Relaxed structures from a DFT study of these cases:
- the reaction Ga* + Hacnac(g) → Ga(acnac)* + H* (on O) (acnac = 4-iminopent-2-en-2-olate) at a top Ga atom (originally bonded to 3 O) on bare β-Ga2O3(010)
- a top Ga atom (originally bonded to 3 O) carrying 1 acnac (the surface has 1 H on its O atoms; acnac = 4-iminopent-2-en-2-olate) on bare β-Ga2O3(010)

They can include metastable forms and reference structures, such as a clean host or a free molecule. Learned potentials proposed many of the starting structures, and made any amorphous part.

A slab (C5Ga48H9NO73), relaxed in r2SCAN+rVV10 with the first 40 atoms held:
136
Lattice="11.595 0 0 -2.9132 11.8541 0 0 0 27.5" pbc="T T F"
O 1.456 0.069 6.014
O 7.253 0.069 6.014
O 1.499 3.641 6.036
O 7.296 3.641 6.036
O 4.134 3.983 6
O 9.931 3.983 6
O -1.263 7.878 6
O 4.535 7.878 6
O 1.372 8.219 6.035
O 7.17 8.219 6.035
O 1.416 11.791 6.014
O 7.213 11.791 6.014
Ga 1.415 1.8 6.404
Ga 7.213 1.8 6.404
Ga -0.049 4.481 6.366
Ga 5.748 4.481 6.366
Ga 2.92 7.38 6.366
Ga 8.718 7.38 6.366
Ga 1.456 10.06 6.404
Ga 7.253 10.06 6.404
Ga 4.34 0.983 7.488
Ga 10.137 0.983 7.488
Ga 3.006 4.064 7.471
Ga 8.803 4.064 7.471
Ga -0.135 7.796 7.471
Ga 5.663 7.796 7.471
Ga -1.469 10.877 7.488
Ga 4.329 10.877 7.488
O 0.099 5.854 7.574
O 5.896 5.854 7.574
O 2.772 6.006 7.574
O 8.57 6.006 7.574
O 0.068 2.008 7.723
O 5.866 2.008 7.723
O 2.818 2.07 7.684
O 8.616 2.07 7.684
O 0.053 9.79 7.684
O 5.85 9.79 7.684
O 2.803 9.852 7.722
O 8.6 9.852 7.722
O 9.981 4.083 9.049
O 4.477 7.772 9.048
O 1.489 0.002 9.088
O 4.287 0.006 9.088
O 10.097 0.023 9.106
O 1.551 3.877 9.125
O 7.358 3.869 9.113
O 4.18 4.068 9.057
O -1.312 7.795 9.056
O 1.317 7.985 9.126
O 7.099 7.987 9.116
O 4.379 11.82 9.147
Ga 0.004 4.926 9.192
Ga 5.806 4.897 9.168
Ga 2.858 6.929 9.196
Ga 8.661 6.959 9.179
Ga 1.557 9.959 9.245
Ga 1.325 1.902 9.25
Ga 7.133 1.872 9.259
Ga 7.331 9.975 9.251
Ga 2.981 4.001 10.533
Ga 8.784 4.035 10.519
Ga 5.671 7.827 10.515
Ga -0.124 7.857 10.542
Ga 4.323 1.006 10.603
Ga 10.111 1.03 10.64
Ga -1.461 10.843 10.593
O 0.137 1.883 10.738
O 2.779 2.06 10.657
O 8.567 2.075 10.661
O 2.802 5.901 10.7
O 5.838 5.906 10.68
O 0.04 5.952 10.693
O 8.616 5.953 10.691
O 0.096 9.806 10.663
O 5.892 9.79 10.69
O 2.74 10 10.727
O 8.529 9.962 10.733
Ga 4.358 10.869 10.744
O 5.942 1.859 10.756
O 10.035 4.046 12.028
O 4.418 7.77 12.013
O 1.467 3.862 12.137
O 4.221 3.924 12.092
O 7.289 3.883 12.089
O -1.388 7.934 12.096
O 1.345 7.979 12.097
O 7.139 7.973 12.112
O 10.032 0.042 12.199
O 4.235 0.07 12.237
Ga 5.755 4.895 12.22
O -1.371 11.788 12.219
Ga -0.014 4.99 12.291
Ga 2.84 6.884 12.297
Ga 8.678 6.932 12.274
Ga 1.672 9.982 12.336
Ga 7.316 9.994 12.33
Ga 1.178 1.862 12.38
Ga 7.118 1.873 12.375
O 4.421 11.814 12.367
Ga 8.739 4.093 13.339
Ga 5.676 7.833 13.331
Ga 4.324 1.492 13.387
Ga 2.856 4.115 13.4
Ga -0.025 7.752 13.4
Ga -1.481 10.372 13.375
Ga 10.061 1.165 13.681
O 8.606 2.31 13.68
O 5.829 9.581 13.734
O 2.847 9.737 13.675
O 0.046 1.946 13.808
O 5.908 2.06 13.791
O 2.763 2.289 13.787
O 8.453 5.839 13.765
O 2.95 5.851 13.791
O -0.048 6.014 13.792
O 5.954 6.026 13.767
O 0.07 9.571 13.803
O 8.508 9.852 13.768
H 6.981 5.944 13.944
Ga 4.354 10.703 13.901
O 9.316 0.049 14.978
N 3.886 11.14 15.733
H 2.888 10.97 15.796
H 8.749 10.924 16.037
H -0.037 0.828 16.078
C 6.786 11.624 16.181
C 8.234 11.766 16.511
C 4.483 11.075 16.901
C 5.87 11.2 17.12
H 8.413 11.74 17.583
H 2.576 10.78 17.874
C 3.635 10.843 18.121
H 6.227 11.019 18.124
H 3.934 9.913 18.605
H 3.785 11.647 18.843

A slab (C5Ga48H9NO73), relaxed in r2SCAN+rVV10 with the first 40 atoms held:
136
Lattice="11.595 0 0 -2.9132 11.8541 0 0 0 27.5" pbc="T T F"
O 1.456 0.069 6.014
O 7.253 0.069 6.014
O 1.499 3.641 6.036
O 7.296 3.641 6.036
O 4.134 3.983 6
O 9.931 3.983 6
O -1.263 7.878 6
O 4.535 7.878 6
O 1.372 8.219 6.035
O 7.17 8.219 6.035
O 1.416 11.791 6.014
O 7.213 11.791 6.014
Ga 1.415 1.8 6.404
Ga 7.213 1.8 6.404
Ga -0.049 4.481 6.366
Ga 5.748 4.481 6.366
Ga 2.92 7.38 6.366
Ga 8.718 7.38 6.366
Ga 1.456 10.06 6.404
Ga 7.253 10.06 6.404
Ga 4.34 0.983 7.488
Ga 10.137 0.983 7.488
Ga 3.006 4.064 7.471
Ga 8.803 4.064 7.471
Ga -0.135 7.796 7.471
Ga 5.663 7.796 7.471
Ga -1.469 10.877 7.488
Ga 4.329 10.877 7.488
O 0.099 5.854 7.574
O 5.896 5.854 7.574
O 2.772 6.006 7.574
O 8.57 6.006 7.574
O 0.068 2.008 7.723
O 5.866 2.008 7.723
O 2.818 2.07 7.684
O 8.616 2.07 7.684
O 0.053 9.79 7.684
O 5.85 9.79 7.684
O 2.803 9.852 7.722
O 8.6 9.852 7.722
O 4.182 4.069 9.045
O 4.468 7.782 9.041
O 1.494 0 9.089
O 10.094 0.016 9.097
O 1.54 3.874 9.136
O 7.361 3.876 9.104
O 9.982 4.082 9.055
O -1.319 7.806 9.055
O 1.315 7.993 9.146
O 7.091 7.986 9.114
O 1.376 11.849 9.084
O 4.374 11.822 9.144
Ga 7.135 1.882 9.245
Ga 0 4.935 9.204
Ga 5.807 4.905 9.183
Ga 2.858 6.926 9.194
Ga 8.652 6.959 9.183
Ga 1.569 9.956 9.235
Ga 7.328 9.966 9.241
Ga 1.319 1.903 9.26
Ga 2.998 3.989 10.526
Ga 8.778 4.044 10.531
Ga 5.649 7.816 10.525
Ga -0.15 7.862 10.544
Ga 4.32 1.012 10.586
Ga 10.094 1.023 10.625
O 2.781 2.052 10.638
Ga -1.469 10.864 10.604
O 5.928 1.874 10.729
O 8.553 2.069 10.654
O 2.774 5.888 10.687
O 5.813 5.906 10.694
O 0.023 5.965 10.714
O 8.638 5.963 10.696
O 0.107 9.822 10.688
O 5.894 9.795 10.677
O 2.743 10.023 10.745
O 8.534 9.962 10.727
Ga 4.371 10.88 10.741
O 0.137 1.833 10.757
O 10.032 3.972 12.03
O 4.371 7.853 11.988
O 4.196 3.921 12.08
O 7.291 3.912 12.058
O -1.405 7.992 12.111
O 1.376 8.022 12.133
O 7.137 7.968 12.101
O 9.983 0.012 12.173
O 4.246 0.082 12.239
O 1.416 3.819 12.152
O -1.365 11.771 12.243
Ga 7.085 1.939 12.33
Ga 5.744 4.937 12.305
Ga -0.051 4.97 12.305
Ga 2.86 6.866 12.276
Ga 8.665 6.913 12.309
Ga 7.296 9.939 12.286
Ga 1.589 10.001 12.254
O 7.3 0.001 12.351
Ga 1.132 1.85 12.428
Ga 5.664 7.714 13.338
Ga 4.299 1.539 13.356
Ga 2.831 4.126 13.379
Ga 8.709 4.136 13.35
Ga -0.032 7.734 13.384
Ga -1.506 10.345 13.386
Ga 9.968 1.17 13.624
O 5.865 2.178 13.731
O 8.55 2.329 13.701
O 5.773 9.504 13.684
O 2.881 9.886 13.706
O 2.728 2.289 13.797
O 2.812 5.858 13.778
O 8.661 5.862 13.781
O -0.024 6.011 13.79
O 5.741 5.991 13.775
O 0.089 9.581 13.807
O 8.448 9.932 13.801
O -0.006 1.836 13.861
Ga 4.586 10.894 13.938
H 2.364 9.975 14.515
H 7.082 10.971 14.833
N 6.327 11.667 14.947
O 3.568 11.741 15.362
C 9.259 0.38 16.187
C 6.816 0.707 16.279
H 11.277 1.026 16.301
H 5.466 2.285 16.262
C 8.126 0.94 16.735
C 10.573 0.428 16.892
C 5.684 1.436 16.921
H 4.796 0.806 16.963
H 8.078 11.273 16.952
H 8.232 1.533 17.633
H 10.487 0.844 17.893
H 5.933 1.816 17.909

A slab (C5Ga48H9NO73), relaxed in r2SCAN+rVV10 with the first 40 atoms held:
136
Lattice="11.595 0 0 -2.9132 11.8541 0 0 0 27.5" pbc="T T F"
O 1.456 0.069 6.014
O 7.253 0.069 6.014
O 1.499 3.641 6.036
O 7.296 3.641 6.036
O 4.134 3.983 6
O 9.931 3.983 6
O -1.263 7.878 6
O 4.535 7.878 6
O 1.372 8.219 6.035
O 7.17 8.219 6.035
O 1.416 11.791 6.014
O 7.213 11.791 6.014
Ga 1.415 1.8 6.404
Ga 7.213 1.8 6.404
Ga -0.049 4.481 6.366
Ga 5.748 4.481 6.366
Ga 2.92 7.38 6.366
Ga 8.718 7.38 6.366
Ga 1.456 10.06 6.404
Ga 7.253 10.06 6.404
Ga 4.34 0.983 7.488
Ga 10.137 0.983 7.488
Ga 3.006 4.064 7.471
Ga 8.803 4.064 7.471
Ga -0.135 7.796 7.471
Ga 5.663 7.796 7.471
Ga -1.469 10.877 7.488
Ga 4.329 10.877 7.488
O 0.099 5.854 7.574
O 5.896 5.854 7.574
O 2.772 6.006 7.574
O 8.57 6.006 7.574
O 0.068 2.008 7.723
O 5.866 2.008 7.723
O 2.818 2.07 7.684
O 8.616 2.07 7.684
O 0.053 9.79 7.684
O 5.85 9.79 7.684
O 2.803 9.852 7.722
O 8.6 9.852 7.722
O 4.172 4.083 9.047
O 4.485 7.779 9.047
O 4.294 0.023 9.117
O 10.092 0.014 9.096
O 1.538 3.866 9.141
O 7.362 3.883 9.108
O 9.981 4.079 9.062
O -1.319 7.789 9.064
O 1.297 7.98 9.121
O 7.108 7.99 9.12
O -1.416 11.836 9.104
O 4.38 11.845 9.113
Ga 7.123 1.896 9.246
Ga -0.001 4.929 9.195
Ga 5.804 4.906 9.183
Ga 8.654 6.943 9.189
Ga 2.86 6.957 9.176
Ga 1.535 9.973 9.218
Ga 1.326 1.886 9.263
Ga 7.345 9.964 9.251
Ga 2.982 4.014 10.518
Ga 8.778 4.032 10.539
Ga 5.674 7.826 10.531
Ga 10.103 1.03 10.609
Ga -0.138 7.839 10.55
O 2.786 9.923 10.65
Ga -1.457 10.827 10.622
Ga 4.322 1.016 10.671
O 5.915 1.921 10.711
O 2.769 2.053 10.679
O 8.562 2.08 10.654
O 0.014 5.929 10.725
O 2.746 5.925 10.676
O 5.858 5.925 10.678
O 8.645 5.947 10.71
O 0.112 9.788 10.675
O 5.897 9.807 10.68
Ga 4.362 10.875 10.67
O 0.159 1.812 10.773
O 8.51 9.99 10.756
O 4.221 4.083 12.019
O 4.385 7.83 12.006
O 7.303 3.917 12.098
O 10.048 3.931 12.075
O -1.398 7.94 12.108
O 1.32 7.994 12.145
O 7.107 7.974 12.103
O 9.953 0.089 12.219
O 1.489 3.815 12.159
Ga 2.851 6.916 12.231
Ga 1.724 9.962 12.212
O 1.362 11.844 12.228
Ga 6.994 1.919 12.342
Ga -0.018 4.905 12.285
Ga 5.793 5.003 12.305
Ga 8.638 6.938 12.3
Ga 7.233 10.002 12.329
O -1.348 11.697 12.277
O 4.333 11.841 12.259
Ga 1.301 1.781 12.394
Ga 2.976 3.928 13.336
Ga 8.695 4.156 13.376
Ga -0.089 7.741 13.432
Ga 5.672 7.787 13.378
Ga -1.589 10.294 13.444
Ga 10.075 1.42 13.468
O 2.84 2.147 13.71
O 5.784 2.177 13.68
O 5.744 9.596 13.676
O 2.761 9.711 13.686
Ga 4.252 10.685 13.746
Ga 4.395 1.084 13.762
O 0.114 1.893 13.823
O 8.571 2.352 13.783
O 2.697 5.757 13.77
O 8.741 5.89 13.779
O 0.198 5.987 13.779
O 5.688 6.043 13.791
O 8.367 9.877 13.789
H 1.686 5.843 13.974
O -0.135 9.45 14.085
H 0.707 10.879 14.97
O 7.562 0.014 15.114
N 1.345 11.652 15.183
C 7.146 0.555 16.218
H 8.474 2.182 16.267
C 1.858 11.56 16.381
C 5.917 0.421 16.829
C 8.217 1.339 16.912
H 0.303 10.175 16.948
H 9.114 0.725 17.024
C 1.197 10.638 17.363
H 1.897 9.861 17.678
H 5.902 0.705 17.874
H 7.901 1.713 17.883
H 0.924 11.202 18.258

A slab (C5Ga48H9NO73), relaxed in r2SCAN+rVV10 with the first 40 atoms held:
136
Lattice="11.595 0 0 -2.9132 11.8541 0 0 0 27.5" pbc="T T F"
O 1.456 0.069 6.014
O 7.253 0.069 6.014
O 1.499 3.641 6.036
O 7.296 3.641 6.036
O 4.134 3.983 6
O 9.931 3.983 6
O -1.263 7.878 6
O 4.535 7.878 6
O 1.372 8.219 6.035
O 7.17 8.219 6.035
O 1.416 11.791 6.014
O 7.213 11.791 6.014
Ga 1.415 1.8 6.404
Ga 7.213 1.8 6.404
Ga -0.049 4.481 6.366
Ga 5.748 4.481 6.366
Ga 2.92 7.38 6.366
Ga 8.718 7.38 6.366
Ga 1.456 10.06 6.404
Ga 7.253 10.06 6.404
Ga 4.34 0.983 7.488
Ga 10.137 0.983 7.488
Ga 3.006 4.064 7.471
Ga 8.803 4.064 7.471
Ga -0.135 7.796 7.471
Ga 5.663 7.796 7.471
Ga -1.469 10.877 7.488
Ga 4.329 10.877 7.488
O 0.099 5.854 7.574
O 5.896 5.854 7.574
O 2.772 6.006 7.574
O 8.57 6.006 7.574
O 0.068 2.008 7.723
O 5.866 2.008 7.723
O 2.818 2.07 7.684
O 8.616 2.07 7.684
O 0.053 9.79 7.684
O 5.85 9.79 7.684
O 2.803 9.852 7.722
O 8.6 9.852 7.722
O 4.188 4.074 9.048
O 4.48 7.777 9.049
O 1.492 0.002 9.091
O 4.283 0.009 9.091
O 10.098 0.022 9.105
O 1.552 3.879 9.132
O 7.356 3.867 9.114
O 9.978 4.078 9.054
O -1.317 7.789 9.051
O 1.314 7.984 9.127
O 7.1 7.988 9.113
O 4.374 11.822 9.147
Ga 1.323 1.902 9.249
Ga -0.003 4.921 9.189
Ga 5.815 4.909 9.182
Ga 2.864 6.939 9.182
Ga 8.653 6.953 9.184
Ga 1.552 9.962 9.239
Ga 7.125 1.875 9.262
Ga 7.333 9.973 9.254
Ga 3.004 4.006 10.515
Ga 8.774 4.031 10.531
Ga 5.68 7.827 10.528
Ga -0.137 7.853 10.531
Ga 4.32 1.015 10.602
Ga 10.096 1.024 10.642
Ga -1.469 10.837 10.593
O 0.127 1.879 10.73
O 2.781 2.074 10.66
O 8.554 2.07 10.666
O 0.045 5.945 10.697
O 2.789 5.909 10.695
O 5.827 5.914 10.688
O 8.618 5.944 10.689
O 0.09 9.802 10.663
O 5.9 9.797 10.683
O 2.741 9.997 10.715
O 8.528 9.955 10.739
Ga 4.362 10.867 10.743
O 5.935 1.865 10.763
O 10.04 3.996 12.03
O 4.407 7.855 12.003
O 7.285 3.903 12.103
O 4.217 4 12.086
O -1.39 7.889 12.082
O 1.336 7.997 12.098
O 7.13 7.954 12.107
O 10.029 0.039 12.201
O 4.22 0.052 12.223
O 1.45 3.838 12.167
Ga 2.868 6.962 12.219
O -1.372 11.797 12.213
Ga -0.045 4.963 12.271
Ga 5.787 4.982 12.306
Ga 8.648 6.898 12.299
Ga 1.672 9.99 12.312
Ga 7.283 9.973 12.338
Ga 1.139 1.847 12.37
Ga 7.117 1.882 12.381
O 4.407 11.806 12.369
Ga 4.339 1.417 13.423
Ga 2.893 4.03 13.354
Ga 8.72 4.115 13.364
Ga -0.069 7.795 13.376
Ga 5.692 7.758 13.376
Ga -1.515 10.411 13.395
Ga 10.041 1.164 13.684
O 8.597 2.316 13.679
O 5.818 9.545 13.711
O 2.808 9.746 13.683
O 0.046 1.916 13.824
O 5.903 2.043 13.798
O 2.787 2.247 13.814
O 2.657 5.833 13.771
O 8.728 5.852 13.781
O 0.196 6.041 13.779
O 5.646 6.018 13.788
O 0.028 9.587 13.821
O 8.489 9.849 13.768
H 1.617 5.929 13.946
Ga 4.352 10.666 13.89
O 9.31 0.037 14.98
N 3.893 11.089 15.73
H 2.897 10.911 15.794
H 8.75 10.9 16.037
H -0.037 0.806 16.07
C 6.787 11.6 16.176
C 8.235 11.745 16.506
C 4.493 11.019 16.897
C 5.879 11.155 17.114
H 8.413 11.722 17.579
H 2.609 10.578 17.86
C 3.646 10.791 18.118
H 6.241 10.964 18.114
H 4.042 9.957 18.699
H 3.676 11.674 18.76

A molecule (C5H9NO), relaxed in r2SCAN+rVV10:
16
C5H9NO
H 1.096 -0.601 -1.644
O 1.376 -1.61 -0.148
C 0.634 -1.085 0.698
C 0.584 -1.646 2.101
C -0.197 0.051 0.419
C -0.238 0.653 -0.816
C -1.11 1.836 -1.09
N 0.504 0.207 -1.839
H 1.232 -2.516 2.172
H 0.905 -0.892 2.822
H -0.438 -1.926 2.365
H -0.818 0.455 1.207
H -0.507 2.688 -1.412
H -1.817 1.612 -1.893
H -1.671 2.123 -0.204
H 0.466 0.652 -2.737
